Relaxed crystal structures

Yb3Ni7B2 (R-3m), relaxed in r2SCAN:
{"group": "R-3m", "cell": {"a": 5.035, "c": 21.062}, "sites": [["Yb", "3a", 0, 0, 0], ["Yb", "6c", 0, 0, 0.1444], ["Ni", "3b", 0, 0, 0.5], ["Ni", "18h", 0.4975, 0.5025, 0.0664], ["B", "6c", 0, 0, 0.3317]]}

Mg3Ni7B2C (Cm), no spin, relaxed in r2SCAN:
{"group": "Cm", "cell": {"a": 9.284, "b": 4.865, "c": 7.108, "beta": 114.44}, "sites": [["Mg", "2a", 0, 0, 0], ["Mg", "2a", 0.1099, 0, 0.444], ["Mg", "2a", 0.266, 0, 0.8831], ["Ni", "2a", 0.5467, 0, 0.2477], ["Ni", "2a", 0.5643, 0, 0.9292], ["Ni", "2a", 0.6857, 0, 0.6769], ["Ni", "4b", 0.2967, 0.2576, 0.2264], ["Ni", "4b", 0.4143, 0.2477, 0.627], ["B", "2a", 0.4532, 0, 0.4409], ["B", "2a", 0.7623, 0, 0.4407], ["C", "2a", 0.7635, 0, 0.9896]]}

Sc3Ni7B2 (P63/mmc), relaxed in r2SCAN:
{"group": "P6_3/mmc", "cell": {"a": 4.888, "c": 13.81}, "sites": [["Sc", "2c", "1/3", "2/3", 0.25], ["Sc", "4f", "1/3", "2/3", 0.0329], ["Ni", "2a", 0, 0, 0], ["Ni", "12k", 0.8339, 0.6678, 0.1462], ["B", "2b", 0, 0, 0.25], ["B", "2d", "1/3", "2/3", 0.75]]}

Nd3Ni7B2 (P63/mmc), relaxed in r2SCAN:
{"group": "P6_3/mmc", "cell": {"a": 5.169, "c": 14.317}, "sites": [["Nd", "2c", "1/3", "2/3", 0.25], ["Nd", "4f", "1/3", "2/3", 0.0305], ["Ni", "2a", 0, 0, 0], ["Ni", "12k", 0.8353, 0.6706, 0.1522], ["B", "2b", 0, 0, 0.25], ["B", "2d", "1/3", "2/3", 0.75]]}

Eu3Ni7B2 (R-3m), relaxed in r2SCAN:
{"group": "R-3m", "cell": {"a": 5.157, "c": 21.386}, "sites": [["Eu", "3a", 0, 0, 0], ["Eu", "6c", 0, 0, 0.1446], ["Ni", "3b", 0, 0, 0.5], ["Ni", "18h", 0.4958, 0.5042, 0.0641], ["B", "6c", 0, 0, 0.3304]]}

Yb3Ni7B2 (P63/mmc), relaxed in r2SCAN:
{"group": "P6_3/mmc", "cell": {"a": 5.026, "c": 14.093}, "sites": [["Yb", "2c", "1/3", "2/3", 0.25], ["Yb", "4f", "1/3", "2/3", 0.0334], ["Ni", "2a", 0, 0, 0], ["Ni", "12k", 0.8349, 0.6698, 0.1505], ["B", "2b", 0, 0, 0.25], ["B", "2d", "1/3", "2/3", 0.75]]}
